Relaxed point defects in Ba2IrNbO6 (Fm-3m)

Each is one defect in a periodic cell, named by the atoms that it adds and removes. Nearby atoms may have rearranged, and its site needn't be the most stable one. Unless it was free, the lattice is the bulk crystal's, which may come from another functional.

O in place of one Ir atom (Ba12Ir5Nb6O37, charge -4, atomic moments summing to 0.9 μB), loosely relaxed in r2SCAN:
60
Lattice="8.1134 4.0567 -4.0567 4.0567 -8.1134 -4.0567 -4.0567 -4.0567 -8.1134" pbc="T T T"
Ba 6.115 -6.128 -14.28
O 2 -8.074 -12.182
Ir 4.043 -8.076 -12.18
O 8.165 -6.072 -12.206
O 4.007 -6.046 -12.183
O 6.101 -4.484 -12.219
Nb 4.091 -3.936 -12.187
O 5.166 -2.308 -12.169
O 6.091 -8.049 -12.137
Ba 1.954 -10.18 -10.242
O 4.035 -8.065 -10.175
O -0.011 -8.048 -10.18
Ba 2.042 -6.023 -10.169
O 4.069 -4 -10.163
Ba 6.045 -6.045 -10.143
O 0.035 -4.022 -10.114
O 8.046 -4.023 -10.142
Ba 1.996 -1.953 -10.039
Ba 6.102 -1.93 -9.989
O 4.059 -0.013 -9.995
O 2.026 -7.998 -8.161
O 4.044 -6.044 -8.16
O 9.984 -3.929 -8.154
Ir -0.04 -8.095 -8.139
Nb 4.026 -8.055 -8.142
O -0.027 -6.05 -8.109
O 8.117 -6.031 -8.102
Nb -0.033 -4.063 -8.104
Nb 8.12 -4.057 -8.11
O 2.02 -4.034 -8.089
Ir 4.049 -4.006 -8.112
O 6.075 -4.026 -8.11
O -1.899 -3.904 -8.127
O 0.038 -2.023 -8.077
O 8.082 -1.992 -8.071
Nb 4.044 0.055 -8.108
O 6.065 0.053 -8.052
O 4.039 -1.962 -8.024
O 4.041 -8.08 -6.25
Ba 6.059 2.148 -6.174
O 0.02 -4.044 -6.09
O 4.047 -4.012 -6.073
O 8.074 -4.042 -6.114
Ba 2.011 -1.989 -6.1
Ba 6.107 -1.987 -6.059
O 4.038 0.068 -6.071
O 8.115 0.082 -6.077
Ba 2.071 -6.114 -6.026
Ba 6.014 -6.12 -6.034
O 4.039 -5.918 -4.067
Ir -0.006 -4.003 -4.052
O 2.033 -3.992 -4.087
Nb 4.05 -4.026 -4.069
O -0.024 -1.955 -4.138
O 4.02 -1.984 -4.105
O 6.059 -0.265 -4.065
Ir 4.06 0.039 -4.061
O 1.985 0.098 -4.107
O 7.2 1.833 -4.05
Ba 2.041 -1.896 -2.17

O in place of one Nb atom (Ba12Ir6Nb5O37, charge -3, atomic moments summing to 1.9 μB), loosely relaxed in r2SCAN:
60
Lattice="8.1134 4.0567 -4.0567 4.0567 -8.1134 -4.0567 -4.0567 -4.0567 -8.1134" pbc="T T T"
Ba 6.087 -6.082 -14.216
Ir 4.036 -8.091 -12.258
O 1.996 -8.106 -12.239
O 6.084 -8.058 -12.195
O 4.039 -6.064 -12.203
O 8.072 -6.043 -12.184
O 6.007 -4.056 -12.159
Nb 4.041 -4.049 -12.179
Ir 8.045 -4.025 -12.181
O 4.07 -2.035 -12.166
Ir 4.071 0.018 -12.124
O 4.032 -8.015 -10.347
Ba 1.986 -10.042 -10.194
O -0.038 -8.082 -10.186
O 8.07 -4.089 -10.164
O 4.036 -4.005 -10.158
O 0.052 -4.041 -10.098
Ba 2.034 -2.011 -10.147
Ba 6.067 -2.008 -10.132
Ba 2.156 -6.185 -10.023
Ba 5.923 -6.194 -9.99
O 4.062 0.043 -10.038
Nb 8.102 -4.097 -8.169
O 8.044 -2.137 -8.217
O -0.013 -2.016 -8.153
O 1.838 -7.988 -8.129
O 8.153 -6.082 -8.126
O -0.049 -6.024 -8.067
O 4.023 -5.943 -8.135
O 6.08 -4.055 -8.141
O 10.133 -4.054 -8.116
O -1.997 -4.02 -8.059
Nb 0.032 -4.003 -8.079
O 2.003 -3.986 -8.088
Ir 4.034 -3.977 -8.11
O 4.045 -1.895 -8.068
Ir 8.151 -0.116 -8.097
O 6.087 0.043 -8.085
Nb 4.059 0.05 -8.069
Ba 5.912 -6.222 -6.256
Ba 6.257 2.226 -6.256
Ba 2.19 -6.198 -6.215
O 8.11 -4.057 -6.206
O 0.015 -4.017 -6.084
O 4.033 -4.001 -6.078
Ba 6.067 -2.028 -6.09
O 8.127 -0.127 -6.066
O 4.076 0.051 -6.068
O 4.093 -8.123 -5.959
Ba 1.849 -1.812 -5.926
O -0.398 -1.333 -4.411
O 4.072 -6.049 -4.059
O 2.061 -4.192 -4.081
Nb 4.031 -4.032 -4.095
O 4.06 -2.044 -4.06
O 6.154 0.02 -4.072
O 2.153 0.002 -4.024
Ir 4.107 0.009 -4.042
O 0.379 -2.301 -3.719
Ba 2.087 -1.861 -1.977

O in place of one Nb atom (Ba12Ir6Nb5O37, charge -5), loosely relaxed in r2SCAN:
60
Lattice="8.1134 4.0567 -4.0567 4.0567 -8.1134 -4.0567 -4.0567 -4.0567 -8.1134" pbc="T T T"
Ir 8.132 -8.086 -16.169
Ba 6.09 -6.092 -14.203
Ir 4.029 -8.084 -12.279
O 1.981 -8.079 -12.239
O 6.089 -8.068 -12.193
O 4.037 -6.059 -12.186
O 8.065 -6.043 -12.194
Nb 4.033 -4.055 -12.183
O 5.97 -4.048 -12.153
Ir 8.018 -4.007 -12.192
O 4.047 -2.028 -12.171
O 4.005 -8.026 -10.337
O -0.063 -8.067 -10.196
O 8.066 -4.107 -10.18
O 4.02 -3.99 -10.157
Ba 2.025 -9.982 -10.145
O 0.058 -4.034 -10.09
Ba 2.029 -2.003 -10.149
Ba 6.058 -2.01 -10.15
Ba 2.154 -6.204 -10.005
Ba 5.896 -6.222 -9.988
O 4.066 0.037 -10.026
O 7.995 -2.156 -8.272
O 1.853 -7.996 -8.159
O 6.079 -4.086 -8.159
Nb 8.101 -4.109 -8.192
O -0.023 -2.01 -8.165
O 8.169 -6.089 -8.126
O -0.03 -6.003 -8.057
O 4.021 -5.941 -8.129
Nb 0.037 -3.986 -8.068
O 2.004 -3.956 -8.077
Ir 4.035 -3.97 -8.108
O 10.129 -4.033 -8.141
O 4.062 -1.89 -8.067
Ir 8.16 -0.144 -8.098
O 6.094 0.048 -8.075
Nb 4.061 0.065 -8.063
O -1.987 -4.015 -8.046
Ba 2.191 -6.227 -6.253
Ba 5.92 -6.224 -6.258
Ba 6.293 2.259 -6.308
O 8.116 -4.039 -6.245
O 0.017 -4.004 -6.08
O 4.041 -4.01 -6.077
Ba 6.062 -2.031 -6.092
O 8.125 -0.178 -6.068
O 4.067 0.053 -6.072
O 4.109 -8.098 -5.962
Ba 1.8 -1.771 -5.886
O -0.364 -1.38 -4.33
O 2.066 -4.26 -4.102
Nb 4.028 -4.037 -4.094
O 4.033 -2.046 -4.07
O 6.154 0.008 -4.081
O 4.107 -6.046 -4.04
O 2.137 0.022 -4.014
Ir 4.11 0.006 -4.044
O 0.46 -2.355 -3.669
Ba 2.106 -1.835 -1.953

O in place of one Nb atom (Ba12Ir6Nb5O37, charge -7), loosely relaxed in r2SCAN:
60
Lattice="8.1134 4.0567 -4.0567 4.0567 -8.1134 -4.0567 -4.0567 -4.0567 -8.1134" pbc="T T T"
Ba 6.078 -6.099 -14.213
O 1.986 -8.149 -12.251
Ir 4.024 -8.133 -12.31
O 4.024 -6.083 -12.222
Nb 4.055 -4.057 -12.17
Ir 7.964 -4.031 -12.194
O 6.08 -8.081 -12.146
O 8.043 -6.041 -12.136
O 5.953 -4.08 -12.137
O 4.088 -2.03 -12.115
Ir 4.084 0.019 -12.021
O 3.991 -8.119 -10.371
O -0.074 -8.098 -10.185
O 8.047 -4.091 -10.184
O 0.067 -4.07 -10.094
O 4.021 -4.004 -10.141
Ba 2.034 -2.018 -10.124
Ba 6.076 -2.014 -10.128
Ba 2.173 -6.256 -9.969
O 4.038 0.059 -9.952
Ba 2.219 -9.948 -9.944
Ba 5.819 -6.326 -9.899
O 1.777 -8.072 -8.159
Nb 8.112 -4.146 -8.197
O 8.094 -2.216 -8.173
O -0.022 -2.055 -8.166
O 4.061 -8.124 -8.104
O 8.181 -6.131 -8.143
O -0.07 -6.04 -8.123
O 3.993 -5.855 -8.105
O 6.081 -4.08 -8.147
O 10.142 -4.09 -8.13
Nb -0.003 -4.047 -8.101
O 1.986 -3.973 -8.074
Ir 4.024 -3.916 -8.092
Ir 8.14 -0.147 -8.13
O 6.085 0.019 -8.075
O -1.991 -4.022 -8.028
O 4.073 -1.846 -8.045
Nb 4.055 0.085 -8.022
Ba 2.22 -6.282 -6.278
Ba 5.888 -6.279 -6.281
O 8.129 -4.121 -6.267
Ba 6.347 2.272 -6.327
O 0.014 -4.113 -6.109
O 4.036 -4.004 -6.056
Ba 6.088 -2.047 -6.096
O 8.146 -0.054 -6.081
O 4.124 0.034 -6.037
Ba 1.828 -1.827 -5.886
O 4.113 -8.103 -5.846
O 2.065 -4.141 -4.092
Nb 4.053 -4.067 -4.065
O 0.054 -2.265 -4.063
O 6.216 0.021 -4.075
O 4.073 -6.059 -3.995
O 4.123 -2.074 -4.043
O 2.279 -0.038 -4.014
Ir 4.204 -0.025 -4.029
Ba 1.873 -1.85 -2.204

O in place of one Nb atom (Ba12Ir6Nb5O37, charge -2, atomic moments summing to 0.9 μB), loosely relaxed in r2SCAN:
60
Lattice="8.1134 4.0567 -4.0567 4.0567 -8.1134 -4.0567 -4.0567 -4.0567 -8.1134" pbc="T T T"
Ba 6.087 -6.077 -14.216
Ir 4.044 -8.094 -12.256
O 2.002 -8.107 -12.237
O 6.089 -8.068 -12.198
O 4.042 -6.068 -12.208
O 8.068 -6.039 -12.18
Nb 4.042 -4.051 -12.182
O 6.013 -4.056 -12.161
Ir 8.048 -4.023 -12.175
O 4.068 -2.038 -12.166
Ir 4.07 0.014 -12.13
O 4.041 -8.016 -10.348
Ba 1.982 -10.045 -10.198
O -0.035 -8.085 -10.184
O 8.07 -4.081 -10.156
O 4.032 -4.013 -10.161
O 0.049 -4.039 -10.097
Ba 2.033 -2.014 -10.149
Ba 6.069 -2.012 -10.135
Ba 2.146 -6.186 -10.033
Ba 5.935 -6.188 -10.004
O 4.062 0.04 -10.046
Nb 8.1 -4.091 -8.162
O 8.053 -2.127 -8.208
O -0.011 -2.016 -8.153
O 1.832 -7.993 -8.115
O 8.151 -6.082 -8.127
O -0.048 -6.028 -8.069
O 4.029 -5.934 -8.131
O 10.137 -4.055 -8.108
O -2.003 -4.023 -8.061
Nb 0.03 -4.006 -8.081
O 2.008 -3.985 -8.089
Ir 4.032 -3.988 -8.11
O 6.072 -4.043 -8.138
O 4.05 -1.908 -8.072
Ir 8.145 -0.107 -8.101
Nb 4.058 0.048 -8.072
O 6.085 0.042 -8.089
Ba 2.177 -6.188 -6.201
Ba 5.924 -6.207 -6.241
O 8.105 -4.056 -6.203
Ba 6.242 2.215 -6.246
O 0.012 -4.017 -6.086
O 4.034 -4.002 -6.074
Ba 6.066 -2.028 -6.087
O 8.123 -0.119 -6.068
O 4.077 0.047 -6.068
O 4.092 -8.124 -5.953
Ba 1.863 -1.826 -5.939
O -0.393 -1.316 -4.421
O 4.069 -6.051 -4.063
O 2.058 -4.182 -4.079
Nb 4.034 -4.03 -4.09
O 4.065 -2.037 -4.058
O 6.147 0.014 -4.074
O 2.161 -0.001 -4.025
Ir 4.102 0.013 -4.039
O 0.364 -2.293 -3.728
Ba 2.087 -1.879 -1.979

O in place of one Nb atom (Ba12Ir6Nb5O37, charge -4, atomic moments summing to 0.9 μB), loosely relaxed in r2SCAN:
60
Lattice="8.1134 4.0567 -4.0567 4.0567 -8.1134 -4.0567 -4.0567 -4.0567 -8.1134" pbc="T T T"
Ir 8.125 -8.089 -16.177
Ba 6.088 -6.088 -14.207
Ir 4.026 -8.086 -12.266
O 1.989 -8.1 -12.243
O 6.078 -8.055 -12.203
O 4.024 -6.06 -12.194
O 8.077 -6.046 -12.188
Nb 4.035 -4.05 -12.181
O 5.984 -4.066 -12.155
Ir 8.028 -4.012 -12.191
O 4.064 -2.03 -12.166
O 4.021 -8.01 -10.346
Ba 2.003 -10.016 -10.164
O -0.053 -8.08 -10.188
O 8.056 -4.09 -10.18
O 4.03 -3.997 -10.156
Ba 2.03 -2.008 -10.15
O 0.056 -4.033 -10.095
Ba 6.063 -2.005 -10.141
Ba 2.154 -6.189 -10
Ba 5.909 -6.206 -9.99
O 4.06 0.043 -10.037
Nb 8.102 -4.107 -8.184
O 8.023 -2.154 -8.241
O 1.844 -7.988 -8.131
O 8.154 -6.088 -8.136
O -0.037 -6.007 -8.064
O 4.031 -5.939 -8.128
O 6.081 -4.067 -8.148
O -1.996 -4.01 -8.051
Nb 0.035 -3.994 -8.072
O 2.006 -3.971 -8.082
Ir 4.037 -3.969 -8.109
O 10.13 -4.049 -8.131
O -0.014 -2.013 -8.15
O 4.047 -1.888 -8.075
Ir 8.159 -0.136 -8.094
O 6.092 0.039 -8.082
Nb 4.058 0.06 -8.066
Ba 5.918 -6.225 -6.26
Ba 6.288 2.25 -6.309
Ba 2.19 -6.206 -6.241
O 8.11 -4.063 -6.224
O 0.019 -4.017 -6.08
O 4.035 -3.999 -6.078
Ba 6.062 -2.026 -6.092
O 8.128 -0.156 -6.065
O 4.069 0.049 -6.071
O 4.105 -8.107 -5.961
Ba 1.815 -1.786 -5.895
O -0.36 -1.378 -4.387
O 4.086 -6.047 -4.054
O 2.064 -4.228 -4.086
Nb 4.028 -4.034 -4.095
O 4.05 -2.046 -4.058
O 6.153 0.02 -4.075
O 2.145 0.008 -4.017
Ir 4.109 0.007 -4.044
O 0.429 -2.337 -3.68
Ba 2.102 -1.848 -1.957

O in place of one Nb atom (Ba12Ir6Nb5O37, charge -6, atomic moments summing to 0.9 μB), loosely relaxed in r2SCAN:
60
Lattice="8.1134 4.0567 -4.0567 4.0567 -8.1134 -4.0567 -4.0567 -4.0567 -8.1134" pbc="T T T"
Ba 6.082 -6.099 -14.21
O 1.987 -8.145 -12.254
Ir 4.024 -8.128 -12.309
O 6.079 -8.074 -12.155
O 4.024 -6.078 -12.219
Nb 4.055 -4.057 -12.168
Ir 8.004 -4.034 -12.192
O 8.061 -6.043 -12.137
O 5.979 -4.077 -12.147
O 4.086 -2.036 -12.117
Ir 4.084 0.014 -12.025
O 3.997 -8.118 -10.382
O -0.056 -8.099 -10.182
O 8.062 -4.089 -10.182
O 0.051 -4.071 -10.096
O 4.023 -4.005 -10.146
Ba 2.029 -2.016 -10.126
Ba 6.081 -2.016 -10.127
Ba 2.208 -9.971 -9.966
Ba 2.163 -6.236 -9.989
O 4.045 0.059 -9.959
Ba 5.837 -6.301 -9.923
O 1.841 -8.074 -8.153
O 6.08 -4.07 -8.152
Nb 8.111 -4.139 -8.191
O 8.101 -2.209 -8.171
O -0.024 -2.053 -8.168
O 4.06 -8.116 -8.109
O 8.163 -6.128 -8.142
O -0.055 -6.043 -8.124
O 3.998 -5.843 -8.107
O 10.143 -4.097 -8.122
Nb -0.003 -4.049 -8.103
O 1.987 -3.971 -8.08
Ir 4.025 -3.916 -8.096
Ir 8.14 -0.143 -8.125
O 6.086 0.011 -8.07
O -1.992 -4.026 -8.026
O 4.064 -1.85 -8.048
Nb 4.054 0.08 -8.029
Ba 2.208 -6.259 -6.255
Ba 5.9 -6.256 -6.257
O 8.121 -4.118 -6.261
Ba 6.328 2.245 -6.299
O 0.018 -4.114 -6.106
O 4.033 -4.001 -6.059
Ba 6.084 -2.044 -6.097
O 8.142 -0.053 -6.075
O 4.105 0.031 -6.039
Ba 1.843 -1.853 -5.91
O 4.11 -8.107 -5.839
O 2.064 -4.144 -4.086
Nb 4.054 -4.065 -4.063
O 0.053 -2.273 -4.059
O 6.189 0.017 -4.075
O 4.075 -6.061 -3.995
O 4.107 -2.071 -4.042
O 2.214 -0.039 -4.013
Ir 4.163 -0.024 -4.03
Ba 1.887 -1.877 -2.178

Ba in place of one O atom (Ba13Ir6Nb6O35, charge +2), loosely relaxed in r2SCAN:
60
Lattice="8.1134 4.0567 -4.0567 4.0567 -8.1134 -4.0567 -4.0567 -4.0567 -8.1134" pbc="T T T"
Ba 6.039 -6.102 -14.187
Ir 4.058 -8.153 -12.157
O 6.108 -8.144 -12.169
O 4.06 -6.096 -12.173
O 8.077 -6.094 -12.163
Nb 4.051 -4.078 -12.176
O 6.046 -4.044 -12.209
O 4.037 -2.077 -12.177
O 2.014 -8.189 -12.148
O -0.008 -8.129 -10.185
Ba 2.073 -6.156 -10.218
Ba 6.091 -6.131 -10.187
O 4.085 -4.089 -10.168
Ba 2.029 -1.977 -10.203
O 4.08 -8.126 -10.094
O 0.021 -4.07 -10.065
O 8.027 -4.058 -10.142
O 4.034 -0.006 -10.106
Ba 6.058 -2.209 -9.974
Ba 2.022 -9.949 -9.91
Ir -0.026 -8.092 -8.121
O 2.048 -8.061 -8.086
Nb 4.085 -8.096 -8.079
O 4.109 -6.105 -8.118
O 8.079 -6.089 -8.11
O -0.004 -6.015 -8.113
Ba -2.023 -4.067 -8.133
Nb 0.501 -4.068 -8.107
O 2.298 -4.071 -8.1
Ir 4.165 -4.064 -8.117
O 6.103 -4.073 -8.122
Nb 8.037 -4.058 -8.121
Ir 11.844 -4.086 -8.1
O 9.858 -4.01 -8.135
O 0.016 -2.114 -8.107
O 4.089 -2.013 -8.091
O 8.012 -2.038 -8.123
Nb 4.05 -0.005 -8.105
O 6.045 0.032 -8.138
Ba 6.114 -5.915 -6.268
O -0.007 -4.066 -6.165
O 4.03 -8.126 -6.09
O 4.113 -4.063 -6.076
O 8.065 -4.07 -6.09
Ba 6.088 -1.995 -6.051
O 4.06 -0.006 -6.086
O 8.076 -0.02 -6.087
Ba 6.04 2.009 -6.079
Ba 2.013 -6.162 -6.022
Ba 2.077 -1.959 -6.023
O 4.032 -6.093 -4.059
Ir -0.028 -4.06 -4.09
O 2.047 -4.101 -4.124
Nb 4.086 -4.105 -4.086
O 4.077 -2.087 -4.054
O -0.005 -1.997 -4.055
O 2.015 -0.029 -3.991
Ir 4.06 -0.023 -4.027
O 6.109 -0.011 -4.038
Ba 2.02 -2.277 -2.236

Ba in place of one O atom (Ba13Ir6Nb6O35, charge +4), loosely relaxed in r2SCAN:
60
Lattice="8.1134 4.0567 -4.0567 4.0567 -8.1134 -4.0567 -4.0567 -4.0567 -8.1134" pbc="T T T"
Ba 6.063 -6.04 -14.179
O 2.04 -8.13 -12.165
Ir 4.081 -8.091 -12.16
O 6.114 -8.108 -12.155
O 8.04 -6.061 -12.161
O 4.145 -6.037 -12.173
Nb 4.032 -4.062 -12.166
O 6.045 -3.716 -12.206
O 3.867 -2.008 -12.188
O -0.021 -8.105 -10.201
Ba 2.03 -6.134 -10.192
O 4.073 -4.068 -10.162
Ba 2.102 -1.957 -10.179
O 4.064 -8.075 -10.116
Ba 6.099 -6.093 -10.132
O 8.065 -4.05 -10.093
O 4.059 0.022 -10.115
Ba 1.997 -10.044 -10.047
O -0.059 -4.039 -10.021
Ba 6.039 -2.272 -9.63
Ba -2.059 -4.973 -8.166
Ir 8.055 -0.037 -8.182
Ir -0.022 -8.058 -8.117
O 2.03 -8.144 -8.118
Nb 4.03 -8.092 -8.136
O 4.06 -6.11 -8.106
O 8.159 -6.089 -8.062
O 0.116 -6.015 -8.139
Ir 4.14 -4.076 -8.086
Nb 8.103 -4.113 -8.054
O 2.227 -4.006 -8.097
O 10.03 -3.958 -8.105
Ir 11.934 -3.979 -8.113
Nb 0.444 -3.879 -8.113
O 8.062 -2.08 -8.057
O 0.015 -2.012 -8.095
O 6.027 0.027 -8.115
Nb 4.04 0.061 -8.073
O 6.124 -4.193 -8.004
O 4.05 -1.999 -8.026
Ba 6.093 -6.056 -6.15
O -0.144 -4.078 -6.229
O 4.045 -8.128 -6.098
Ba 1.986 -6.137 -6.077
O 4.125 -4.081 -6.079
O 8.144 -4.08 -6.077
Ba 2.107 -1.914 -6.056
O 4.068 0.031 -6.062
O 8.07 -0.017 -6.1
Ba 6.056 2.024 -6.116
Ba 6.098 -1.995 -6.017
O 2.039 -4.171 -4.243
O -0.056 -2.016 -4.165
O 4.102 -6.068 -4.066
Nb 4.129 -4.1 -4.118
O 4.072 -2.077 -4.1
O 1.995 -0.023 -4.021
Ir 4.056 -0.01 -4.011
O 6.11 -0.026 -4.019
Ba 1.949 -2.352 -2.583

Ba in place of one O atom (Ba13Ir6Nb6O35, charge -2, atomic moments summing to 1.9 μB), loosely relaxed in r2SCAN:
60
Lattice="8.1134 4.0567 -4.0567 4.0567 -8.1134 -4.0567 -4.0567 -4.0567 -8.1134" pbc="T T T"
Ba 6.101 -5.963 -14.088
Ir 4.1 -8.129 -12.166
O 2.087 -7.947 -12.187
O 6.108 -4.145 -12.172
O 4.307 -2.193 -12.182
O 6.152 -8.178 -12.105
O 4.146 -6.102 -12.123
O 8.191 -6.144 -12.089
Nb 4.124 -4.085 -12.11
Ir 8.129 -4.04 -12.125
O 0.108 -8.077 -10.166
O 7.71 -4.082 -10.151
O 4.043 -8.131 -10.14
Ba 2.075 -6.1 -10.139
Ba 6.141 -6.123 -10.133
O -0.283 -4.065 -10.097
O 4.113 -4.114 -10.118
Ba 1.921 -2.233 -9.986
Ba 6.11 -2.173 -9.951
O 4.079 -0.005 -10.03
Ba 2.067 -9.976 -9.938
O 9.9 -4.105 -9.214
O 4.174 -6.105 -8.151
Nb 8.293 -4.053 -8.167
O 8.204 -2.049 -8.163
Nb 4.12 -8.095 -8.109
O 2.108 -8.039 -8.076
O 8.137 -6.059 -8.131
O -0.278 -6.044 -8.114
O 2.132 -4.307 -8.124
Ba -2.739 -4.052 -8.146
Ir 4.141 -4.068 -8.092
Nb 0.174 -4.05 -8.097
O -0.266 -2.064 -8.106
O 4.065 -2.039 -8.052
Nb 4.081 -0.023 -8.061
O 6.088 -0.05 -8.13
O 6.175 -3.981 -8.025
Ir 10.817 -4.147 -7.512
Ba 6.197 -5.872 -6.274
O 4.32 -8.102 -6.229
O -0.263 -4.054 -6.154
Ba 2.155 -5.973 -6.076
O 4.122 -3.968 -6.062
O 8.151 -4.045 -6.103
Ba 2.055 -2.029 -6.078
Ba 6.199 -2.026 -6.085
O 4.158 -0.052 -6.071
Ba 6.207 1.828 -6.087
O 8.144 -0.077 -6.013
O 2.063 -0.047 -4.222
O 4.332 -5.911 -4.112
Ir 0.041 -4.072 -4.091
O 2.125 -4.068 -4.082
Nb 4.171 -4.022 -4.069
O 0.029 -2.006 -4.083
O 4.089 -2.007 -4.048
Ir 4.085 0.003 -4.038
O 6.155 -0.005 -3.962
Ba 2.093 -2.227 -2.189

Ba in place of one O atom (Ba13Ir6Nb6O35, charge -4), loosely relaxed in r2SCAN:
60
Lattice="8.1134 4.0567 -4.0567 4.0567 -8.1134 -4.0567 -4.0567 -4.0567 -8.1134" pbc="T T T"
Ba 5.948 -6.01 -13.936
O 1.096 -9.946 -12.176
Ir 4.06 -8.11 -12.166
O 7.898 -6.377 -12.21
O 6.128 -8.391 -12.142
O 2.077 -7.689 -12.122
O 6.078 -3.964 -12.095
O 3.828 -2.19 -12.131
Nb 4.061 -4.099 -12.01
O 4.177 -6.109 -11.889
O 4.017 -8.182 -10.169
Ba 6.191 -6.147 -10.16
O -0.194 -3.965 -10.203
Ba 2.108 -1.95 -10.18
O 0.036 -8.128 -10.149
Ba 1.969 -6.154 -10.101
O 8.156 -4.094 -10.095
O 4.111 -4.069 -10.017
O 4.236 -0.333 -9.986
Ba 6.196 -2.215 -9.892
Ba 1.959 -10.084 -9.833
O -0.427 -5.743 -8.374
O -0.103 -1.98 -8.352
Nb 0.19 -3.911 -8.285
Nb 4.094 -8.184 -8.165
Ir 0.067 -8.075 -8.066
O 4.041 -6.183 -8.13
O 8.233 -6.075 -8.137
Ba -2.793 -4.422 -8.147
O 6.144 -4.139 -8.111
Nb 8.195 -4.051 -8.101
O 10.116 -4.097 -8.113
O 2.108 -3.976 -8.075
O 8.143 -2.086 -8.105
Nb 4.137 -0.13 -8.072
O 2.108 -8.166 -8.024
Ir 4.12 -4.137 -8.04
O 6.137 -0.023 -8.032
O 4.188 -2.153 -7.945
O -0.674 -3.928 -6.608
Ba 6.142 -6.034 -6.351
O 4.292 -8.378 -6.281
Ba 1.81 -6.001 -6.314
O 8.136 -4.031 -6.103
Ba 2.081 -2.063 -6.064
O 4.17 -0.065 -6.07
Ba 6.177 1.98 -6.055
O 4.181 -4.111 -6.029
Ba 6.115 -2.024 -5.996
O 7.932 -0.174 -5.764
O 2.045 0.013 -4.273
Ir 0.09 -4.115 -4.168
O 2.116 -4.008 -4.206
O 0.069 -2.075 -4.207
Ir 3.356 -6.697 -4.074
Nb 4.133 -4.213 -4.066
O 3.987 -2.064 -4.066
Ir 4.074 -0.024 -4.07
O 6.081 -0.14 -3.773
Ba 2.054 -2.35 -2.318

Ba in place of one O atom (Ba13Ir6Nb6O35, charge +3, atomic moments summing to 0.9 μB), loosely relaxed in r2SCAN:
60
Lattice="8.1134 4.0567 -4.0567 4.0567 -8.1134 -4.0567 -4.0567 -4.0567 -8.1134" pbc="T T T"
Ba 6.058 -6.036 -14.2
O 2.039 -8.11 -12.173
Ir 4.069 -8.093 -12.16
O 4.11 -6.039 -12.184
O 8.011 -6.027 -12.155
Nb 4.013 -4.054 -12.164
O 6.035 -3.865 -12.207
O 3.843 -2.01 -12.151
O 6.099 -8.09 -12.14
O -0.021 -8.068 -10.204
Ba 2.044 -6.116 -10.21
O 4.062 -4.05 -10.159
Ba 2.085 -1.94 -10.176
Ba 1.997 -10.076 -10.086
O 4.04 -8.054 -10.121
Ba 6.08 -6.053 -10.131
O 8.049 -4.026 -10.094
O 4.038 0.059 -10.073
O -0.114 -4.089 -10.017
Ba 6.014 -2.187 -9.522
Ba -1.96 -5.393 -8.215
Ir 8.044 -0.033 -8.182
O 2.036 -8.15 -8.105
Nb 4.012 -8.062 -8.139
Ir 0.009 -8.033 -8.113
O 4.04 -6.09 -8.103
O 8.12 -6.096 -8.058
O 0.433 -5.999 -8.106
Ir 4.123 -4.058 -8.079
Nb 8.125 -4.122 -8.053
O 10.026 -4.065 -8.12
Ir 12.071 -3.96 -8.081
Nb 0.406 -3.924 -8.104
O 2.2 -3.904 -8.091
O -0.008 -2.025 -8.092
Nb 4.019 0.107 -8.072
O 6.016 0.059 -8.073
O 6.113 -4.186 -7.996
O 8.08 -2.077 -8.03
O 4.033 -1.973 -7.995
O -0.202 -4.113 -6.225
O 4.103 -8.136 -6.105
Ba 6.094 -6.094 -6.12
O 4.123 -4.082 -6.078
O 8.14 -4.083 -6.074
Ba 2.09 -1.896 -6.111
O 8.068 0.013 -6.097
O 4.057 0.064 -6.06
Ba 6.066 2.051 -6.09
Ba 2.034 -6.166 -6.022
Ba 6.095 -1.991 -6.004
O 2.031 -4.191 -4.272
O -0.092 -2.006 -4.209
Nb 4.141 -4.105 -4.118
O 4.078 -2.07 -4.142
O 1.982 0.007 -4.087
O 4.132 -6.044 -4.046
Ir 4.04 -0.007 -4.022
O 6.09 -0.027 -4.014
Ba 1.925 -2.284 -2.761

Ba in place of one O atom (Ba13Ir6Nb6O35, charge +1, atomic moments summing to 0.9 μB), loosely relaxed in r2SCAN:
60
Lattice="8.1134 4.0567 -4.0567 4.0567 -8.1134 -4.0567 -4.0567 -4.0567 -8.1134" pbc="T T T"
Ba 6.039 -6.103 -14.18
Ir 4.06 -8.154 -12.153
O 6.116 -8.172 -12.166
O 4.05 -6.055 -12.17
O 8.08 -6.14 -12.162
Nb 4.062 -4.068 -12.173
O 6.049 -4.062 -12.21
O 4.018 -2.067 -12.175
O 2.012 -8.168 -12.147
O -0.001 -8.127 -10.19
Ba 2.075 -6.139 -10.21
Ba 6.096 -6.134 -10.191
O 4.097 -4.082 -10.165
Ba 2.027 -1.987 -10.183
O 4.084 -8.124 -10.09
O 0.04 -4.084 -10.077
O 8.04 -4.066 -10.139
O 4.036 -0.021 -10.109
Ba 6.073 -2.217 -9.97
Ba 2.03 -9.955 -9.925
Ir -0.019 -8.1 -8.124
O 2.057 -8.06 -8.092
Nb 4.088 -8.092 -8.081
O 4.102 -6.105 -8.121
O 8.114 -6.093 -8.109
O -0.155 -6.027 -8.115
Ba -2.016 -4.086 -8.131
Nb 0.476 -4.084 -8.105
Ir 4.177 -4.065 -8.116
O 6.116 -4.106 -8.124
Nb 8.041 -4.064 -8.119
Ir 11.842 -4.09 -8.101
O 2.307 -3.969 -8.107
O 9.859 -3.937 -8.136
O -0.122 -2.122 -8.107
O 4.125 -2.021 -8.085
O 7.995 -2.034 -8.114
Nb 4.058 -0.014 -8.108
O 6.057 0.034 -8.138
Ba 6.129 -5.921 -6.257
O 0.015 -4.075 -6.15
O 4.029 -8.125 -6.092
O 4.121 -4.069 -6.078
O 8.073 -4.074 -6.09
O 4.064 -0.014 -6.086
O 8.08 -0.007 -6.085
Ba 6.046 2.006 -6.082
Ba 2.008 -6.145 -6.043
Ba 2.071 -1.972 -6.04
Ba 6.096 -1.995 -6.046
O 4.025 -6.091 -4.059
Ir -0.021 -4.058 -4.087
O 2.052 -4.103 -4.122
Nb 4.092 -4.109 -4.087
O 4.071 -2.086 -4.061
O 0.002 -1.996 -4.059
O 2.021 -0.022 -3.992
Ir 4.067 -0.026 -4.03
O 6.11 -0.006 -4.039
Ba 2.034 -2.274 -2.236
